Relaxed crystal structures

Ge5TeSe4 (R3m), relaxed in r2SCAN+rVV10:
{"group": "R3m", "cell": {"a": 3.971, "c": 52.185}, "sites": [["Ge", "3a", 0, 0, 0], ["Ge", "3a", 0, 0, 0.4056], ["Ge", "3a", 0, 0, 0.8039], ["Ge", "3a", 0, 0, 0.2025], ["Ge", "3a", 0, 0, 0.6011], ["Te", "3a", 0, 0, 0.6964], ["Se", "3a", 0, 0, 0.0973], ["Se", "3a", 0, 0, 0.4958], ["Se", "3a", 0, 0, 0.8945], ["Se", "3a", 0, 0, 0.2931]]}
